Relaxed structures from a DFT study of a vacancy of In next to a vacancy of O in In2O3 (Ia-3); on the In site with 6 O at a mean 2.19 Å

They can include metastable forms, forms that only their symmetry keeps from distorting, and reference structures, such as a clean host or a free molecule. Many lattices were held, and may come from another functional. Learned potentials proposed many of the starting structures, and made any amorphous part.

A supercell with the defect (63 In and 95 O atoms, net moment 1 μB), relaxed in HSE06:
158
Lattice="0 -10.157 -10.157 0 -10.157 10.157 -10.157 0 10.157" pbc="T T T"
In -2.193 -10.16 -7.619
In -0.012 -7.617 -7.278
O -0.973 -11.589 -6.402
O -1.422 -8.819 -6.037
In -2.523 -12.367 -5.088
In -0.011 -10.154 -5.075
O -1.418 -13.927 -4.103
O -3.607 -8.833 -4.083
O -4.097 -11.604 -3.728
O -0.968 -6.499 -3.729
O -1.348 -11.151 -3.639
In -2.187 -5.06 -2.553
In -2.144 -15.28 -2.537
In -2.89 -10.152 -2.543
In -4.934 -12.872 -2.301
In -0.002 -7.615 -2.2
O -3.691 -14.324 -1.403
O -1.362 -9.195 -1.411
O -0.967 -3.669 -1.352
O -0.984 -13.801 -1.341
O -4.119 -8.766 -1.304
O -3.838 -11.528 -0.989
O -1.414 -6.428 -0.972
O -1.431 -16.568 -0.933
In -5.084 -15.229 0.015
In -2.548 -13.048 0.006
In -2.51 -7.942 0.017
In -0.011 -5.092 0.002
In -2.527 -2.877 -0.014
In -7.724 -12.428 0.067
In -4.967 -10.099 0.132
O -1.464 -11.488 0.923
O -3.657 -16.575 0.971
O -6.462 -8.824 0.967
O -3.651 -6.417 0.973
O -1.418 -1.357 0.983
O -6.077 -11.57 1.193
O -4.127 -13.803 1.334
O -4.097 -3.656 1.343
O -0.988 -18.909 1.364
O -1.364 -14.255 1.422
O -0.955 -8.747 1.354
O -6.424 -6.051 1.422
O -1.34 -4.123 1.427
O -8.825 -11.171 1.503
O -3.689 -9.141 1.487
In -0.004 -12.704 2.182
In -5.086 -7.582 2.214
In -0.025 -2.563 2.226
In -7.301 -10.136 2.525
In -2.866 -5.082 2.546
In -2.885 -15.243 2.554
In -2.171 -10.164 2.56
In -5.09 -12.697 2.864
In -5.071 -2.535 2.878
O -6.421 -14.26 3.642
O -3.759 -11.13 3.626
O -6.42 -4.115 3.647
O -4.114 -16.658 3.738
O -1.352 -16.209 3.667
O -1.014 -11.61 3.692
O -8.821 -9.18 3.661
O -6.059 -8.731 3.723
O -4.083 -6.509 3.739
O -1.327 -6.071 3.678
O -3.728 -0.968 3.676
O -9.194 -13.841 3.753
O -6.508 -11.501 4.036
O -3.665 -13.888 4.099
O -1.384 -8.843 4.131
O -8.74 -6.43 4.124
O -3.648 -3.742 4.105
In -5.072 -5.104 5.046
In -2.539 -17.434 5.091
In -10.129 -15.271 5.102
In -5.071 -15.228 5.089
In -0.002 -15.228 5.083
In -7.619 -13.039 5.064
In -2.541 -12.362 5.091
In -5.085 -10.156 5.059
In -7.629 -7.965 5.078
In -2.509 -7.297 5.09
In -7.638 -2.874 5.05
O -6.506 -16.528 6.043
O -8.731 -11.498 6.032
O -3.667 -8.81 6.032
O -6.478 -6.44 6.04
O -1.41 -13.886 6.051
O -6.364 -19.296 6.444
O -6.051 -13.785 6.409
O -4.126 -11.571 6.402
O -9.194 -8.742 6.426
O -0.909 -6.573 6.449
O -6.031 -3.698 6.385
O -3.737 -16.217 6.51
O -8.811 -14.257 6.501
O -1.369 -11.118 6.496
O -6.426 -9.191 6.486
O -3.702 -6.048 6.495
O -8.793 -4.142 6.493
In -5.109 -17.799 7.273
In -10.15 -12.704 7.27
In -5.073 -7.609 7.263
In -7.264 -15.224 7.618
In -7.964 -10.158 7.608
In -2.892 -10.152 7.607
In -7.282 -5.08 7.59
In -5.077 -12.688 7.957
In -10.142 -17.786 8.113
O -3.732 -14.259 8.729
O -6.429 -11.123 8.725
O -8.802 -6.043 8.746
O -6.039 -16.653 8.819
O -8.806 -16.139 8.753
O -9.187 -11.576 8.805
O -1.38 -9.207 8.754
O -4.13 -8.717 8.805
O -6.048 -6.429 8.8
O -9.163 -1.552 8.944
O -6.454 -3.562 9.122
O -6.489 -13.883 9.185
O -3.664 -11.496 9.176
O -8.745 -8.808 9.175
O -8.863 -18.854 9.375
In -7.616 -12.347 10.149
In -10.154 -10.157 10.15
In -5.086 -10.155 10.141
In -10.113 -0.035 10.123
In -7.62 -17.419 10.16
In -10.15 -15.214 10.172
In -5.071 -15.229 10.15
In -2.538 -7.985 10.173
In -7.626 -7.27 10.153
O -8.736 -13.87 11.118
O -6.506 -8.806 11.096
O -8.739 -3.812 11.177
O -9.199 -16.614 11.531
O -6.052 -11.578 11.486
O -9.188 -6.53 11.509
O -8.83 -11.12 11.577
O -3.745 -9.2 11.568
O -6.423 -6.037 11.563
In -5.068 -7.619 12.331
In -7.972 -15.237 12.702
In -7.265 -10.164 12.685
In -7.964 -5.119 12.728
In -10.127 -7.648 13.063
O -8.785 -9.204 13.839
O -6.023 -8.749 13.831
O -9.201 -13.845 13.86
O -6.479 -11.511 14.244
O -8.709 -6.458 14.284
In -10.132 -10.242 15.213
In -5.096 -10.153 15.25
In -7.518 -7.989 15.231
O -8.864 -11.614 16.056
O -9.295 -8.553 16.498
In -10.084 -12.641 17.454
